Relaxed structures: Ir(111) on SnO2(101) (rutile structure)

The metal film is strained to fit the substrate, and the learned potential PET-MAD placed it. DFT then relaxed the substrate's upper half and the film's two nearest planes, with the rest of the film rigid.

The substrate's slab alone (48 O and 24 Sn atoms), relaxed in r2SCAN+rVV10:
72
Lattice="-5.7226 4.746 0 -5.7226 -9.4919 0 0 0 29.1516" pbc="T T F"
O -4.739 -6.239 5.5
O -7.601 -5.627 5.5
O -4.739 -1.494 5.5
O -7.601 -0.881 5.5
O -1.878 -0.881 5.5
O -4.739 3.252 5.5
Sn -6.362 -6.936 6.372
Sn -9.223 -4.93 6.372
Sn -3.501 -4.93 6.372
Sn -6.362 -2.191 6.372
Sn -3.501 -0.184 6.372
Sn -6.362 2.555 6.372
O -5.211 -8.584 7.063
O -5.211 -3.838 7.063
O -8.072 -3.282 7.063
O -2.349 -3.282 7.063
O -5.211 0.908 7.063
O -2.35 1.464 7.063
O -6.555 -6.2 8.25
O -9.416 -5.666 8.251
O -3.694 -5.666 8.251
O -6.555 -1.454 8.25
O -3.694 -0.92 8.251
O -6.555 3.292 8.25
Sn -8.227 -7.165 8.975
Sn -11.088 -4.701 8.975
Sn -5.366 -4.701 8.975
Sn -8.227 -2.419 8.975
Sn -2.504 -2.419 8.975
Sn -5.366 0.045 8.975
O -7.017 -3.824 9.797
O -9.879 -3.295 9.797
O -4.156 -3.295 9.797
O -7.017 0.922 9.797
O -1.295 0.922 9.797
O -4.156 1.451 9.797
O -8.321 -6.223 10.83
O -5.46 -5.642 10.83
O -8.321 -1.477 10.83
O -2.599 -1.477 10.83
O -5.46 -0.896 10.83
O -5.46 3.85 10.83
Sn -4.271 -7.073 11.648
Sn -7.133 -4.792 11.647
Sn -4.271 -2.327 11.648
Sn -7.133 -0.046 11.647
Sn -1.41 -0.046 11.647
Sn -4.271 2.419 11.648
O -5.95 -8.029 12.368
O -8.811 -3.836 12.368
O -3.089 -3.836 12.368
O -5.95 -3.283 12.368
O -3.089 0.911 12.368
O -5.95 1.463 12.368
O -4.424 -6.214 13.56
O -7.285 -5.651 13.56
O -4.424 -1.468 13.56
O -7.285 -0.905 13.56
O -1.563 -0.905 13.56
O -4.424 3.278 13.56
Sn -6.139 -7.301 14.249
Sn -9 -4.563 14.249
Sn -3.277 -4.563 14.249
Sn -6.139 -2.556 14.249
Sn -3.277 0.183 14.249
Sn -6.139 2.19 14.249
O -10.625 -3.868 15.12
O -4.902 -3.868 15.12
O -7.763 -3.251 15.12
O -2.041 -3.251 15.12
O -4.902 0.878 15.12
O -2.041 1.495 15.12

The strained film alone (52 Ir atoms), relaxed in r2SCAN+rVV10:
52
Lattice="-5.7226 4.746 0 -5.7226 -9.4919 0 0 0 29.1516" pbc="T T F"
Ir -7.01 -8.138 17.487
Ir -4.809 -6.678 17.487
Ir -7.45 -5.582 17.487
Ir -10.091 -4.487 17.487
Ir -5.249 -4.122 17.487
Ir -7.891 -3.027 17.487
Ir -3.048 -2.662 17.487
Ir -5.689 -1.567 17.487
Ir -0.847 -1.201 17.487
Ir -8.331 -0.471 17.487
Ir -3.489 -0.106 17.487
Ir -6.13 0.989 17.487
Ir -3.929 2.449 17.487
Ir -5.434 -8.067 19.668
Ir -8.075 -6.972 19.668
Ir -5.875 -5.512 19.668
Ir -8.516 -4.416 19.668
Ir -3.674 -4.051 19.668
Ir -6.315 -2.956 19.668
Ir -8.956 -1.861 19.668
Ir -4.114 -1.496 19.668
Ir -6.755 -0.401 19.668
Ir -1.913 -0.035 19.668
Ir -4.554 1.06 19.668
Ir -7.195 2.155 19.668
Ir -4.994 3.615 19.668
Ir -6.492 -6.899 21.838
Ir -9.133 -5.804 21.838
Ir -4.291 -5.439 21.838
Ir -6.932 -4.343 21.838
Ir -9.573 -3.248 21.838
Ir -4.731 -2.883 21.838
Ir -7.372 -1.788 21.838
Ir -2.53 -1.423 21.838
Ir -5.171 -0.327 21.838
Ir -0.329 0.038 21.838
Ir -7.812 0.768 21.838
Ir -2.97 1.133 21.838
Ir -5.611 2.228 21.838
Ir -7.079 -8.237 24.052
Ir -4.878 -6.777 24.052
Ir -7.519 -5.682 24.052
Ir -10.16 -4.587 24.052
Ir -5.318 -4.222 24.052
Ir -7.959 -3.126 24.052
Ir -3.117 -2.761 24.052
Ir -5.758 -1.666 24.052
Ir -0.916 -1.301 24.052
Ir -8.399 -0.571 24.052
Ir -3.557 -0.206 24.052
Ir -6.198 0.889 24.052
Ir -3.997 2.35 24.052
